Relaxed structures: Fm-3m Cu(111) on Pmmn TaNi3(100)

4 cells of Cu(111) on 1 of TaNi3(100), with [1-21] along [001]; the film is strained by +2.8% and −0.1% in the plane and −0.8% along its normal. The learned potential PET-MAD placed the film on the substrate, for up to three pairs of terminations. DFT then relaxed up to 6 Å on each side of the interface, with the rest of the substrate held and the rest of the film rigid, and the same atoms of each slab alone.

The interface (24 Cu, 18 Ni and 6 Ta atoms), relaxed in r2SCAN+rVV10:
48
Lattice="4.4928 0 0 0 5.0429 0 0 0 35.84" pbc="T T F"
Ni 1.52 1.3 6.629
Ni 3.728 2.522 6.62
Ni 1.52 3.746 6.627
Ta 3.808 0.001 6.689
Ni 0.789 0.001 8.688
Ni 2.963 1.256 8.696
Ta 0.674 2.523 8.678
Ni 2.963 3.787 8.695
Ta 3.814 0.001 10.792
Ni 1.535 1.257 10.783
Ni 3.681 2.522 10.787
Ni 1.534 3.786 10.783
Ni 2.963 1.265 12.883
Ta 0.68 2.521 12.884
Ni 2.963 3.777 12.883
Ni 0.819 5.042 12.881
Ni 1.55 1.243 14.971
Ni 3.678 2.52 14.983
Ni 1.55 3.797 14.971
Ta 3.825 5.041 14.985
Ta 0.726 2.519 16.959
Ni 2.998 1.231 17.091
Ni 2.998 3.806 17.091
Ni 0.778 5.04 17.079
Cu 4.446 1.236 19.147
Cu 4.446 3.801 19.147
Cu 2.214 5.04 19.123
Cu 2.224 2.518 19.166
Cu 1.422 1.253 21.171
Cu 3.687 2.519 21.179
Cu 1.422 3.784 21.17
Cu 3.656 5.041 21.198
Cu 2.885 1.263 23.209
Cu 0.65 2.518 23.212
Cu 2.885 3.774 23.209
Cu 0.642 5.04 23.214
Cu 4.349 1.258 25.241
Cu 2.102 2.518 25.241
Cu 4.349 3.779 25.241
Cu 2.102 5.04 25.241
Cu 1.329 1.252 27.256
Cu 3.575 2.513 27.256
Cu 1.329 3.773 27.256
Cu 3.575 5.034 27.256
Cu 2.806 1.252 29.262
Cu 0.56 2.513 29.262
Cu 2.806 3.774 29.262
Cu 0.56 5.034 29.262

The slab of Pmmn TaNi3(100) alone (18 Ni and 6 Ta atoms), relaxed in r2SCAN+rVV10:
24
Lattice="4.4928 0 0 0 5.0429 0 0 0 24" pbc="T T F"
Ni 1.52 1.3 6.795
Ni 3.728 2.522 6.786
Ni 1.52 3.746 6.793
Ta 3.808 0.001 6.855
Ta 0.674 2.523 8.845
Ni 0.789 0.001 8.854
Ni 2.963 1.256 8.863
Ni 2.963 3.787 8.862
Ni 1.535 1.257 10.95
Ni 1.534 3.786 10.949
Ta 3.814 0.001 10.958
Ni 3.681 2.522 10.954
Ta 0.68 2.522 13.048
Ni 0.819 0 13.052
Ni 2.956 1.266 13.055
Ni 2.956 3.778 13.055
Ni 1.525 1.264 15.144
Ni 1.525 3.779 15.144
Ta 3.817 0 15.157
Ni 3.696 2.522 15.158
Ni 0.77 0 17.233
Ni 2.996 1.205 17.204
Ta 0.697 2.522 17.152
Ni 2.996 3.838 17.204

The strained slab of Fm-3m Cu(111) alone (24 Cu atoms), relaxed in r2SCAN+rVV10:
24
Lattice="4.4928 0 0 0 5.0429 0 0 0 24" pbc="T T F"
Cu 2.215 0 6.956
Cu 4.461 1.26 6.957
Cu 2.214 2.522 6.956
Cu 4.461 3.782 6.957
Cu 1.439 1.259 8.958
Cu 3.685 2.52 8.958
Cu 1.439 3.781 8.958
Cu 3.685 5.041 8.959
Cu 2.9 1.257 10.986
Cu 0.654 2.519 10.985
Cu 2.901 3.779 10.986
Cu 0.655 5.04 10.985
Cu 4.364 1.257 13.009
Cu 2.118 2.518 13.009
Cu 4.364 3.779 13.009
Cu 2.118 5.039 13.009
Cu 1.345 1.251 15.024
Cu 3.591 2.512 15.024
Cu 1.345 3.773 15.024
Cu 3.591 5.033 15.024
Cu 2.822 1.252 17.03
Cu 0.575 2.513 17.03
Cu 2.822 3.773 17.03
Cu 0.575 5.034 17.03
